Relaxed structures: P6/mmm YSi2(10-10) on Fm-3m YP(100)

1 cell of YSi2(10-10) on 1 of YP(100), with [1-210] along [011]; the film is strained by +0.9% and −1.4% in the plane and +1.0% along its normal. The learned potential PET-MAD placed the film on the substrate, for up to three pairs of terminations. DFT then relaxed up to 6 Å on each side of the interface, with the rest of the substrate held and the rest of the film rigid, and the same atoms of each slab alone.

The interface (5 P, 8 Si and 9 Y atoms), relaxed in r2SCAN+rVV10:
22
Lattice="4.009 0 0 0 4.009 0 0 0 40.32" pbc="T T F"
P 2.005 2.008 6.744
Y 4.008 0.004 6.863
P 4.006 0.002 9.617
Y 2.004 2.006 9.591
Y 0 0 12.436
P 2.005 2.005 12.436
P 0.002 0.003 15.264
Y 2.007 2.005 15.268
Y 0.004 0.004 18.026
P 2.008 1.999 18.144
Si 0.002 3.97 20.873
Y 2.008 1.954 21.003
Si 0.021 0.132 23.097
Si 2.026 0.818 24.236
Y 0.028 2.737 25.609
Si 2.035 0.692 26.576
Si 0.029 0.684 27.781
Y 2.033 2.692 28.89
Si 0.029 0.688 30.095
Si 2.036 0.692 31.317
Y 0.029 2.692 32.498
Si 2.03 0.685 33.594

The strained slab of P6/mmm YSi2(10-10) alone (8 Si and 4 Y atoms), relaxed in r2SCAN+rVV10:
12
Lattice="4.009 0 0 0 4.009 0 0 0 25.92" pbc="T T F"
Si 0.029 0.679 6.563
Y 2.034 2.685 7.672
Si 0.03 0.681 8.823
Si 2.034 0.677 10.062
Y 0.029 2.683 11.264
Si 2.033 0.681 12.358
Si 0.027 0.674 13.562
Y 2.031 2.681 14.671
Si 0.028 0.677 15.877
Si 2.034 0.681 17.099
Y 0.027 2.681 18.28
Si 2.028 0.674 19.375
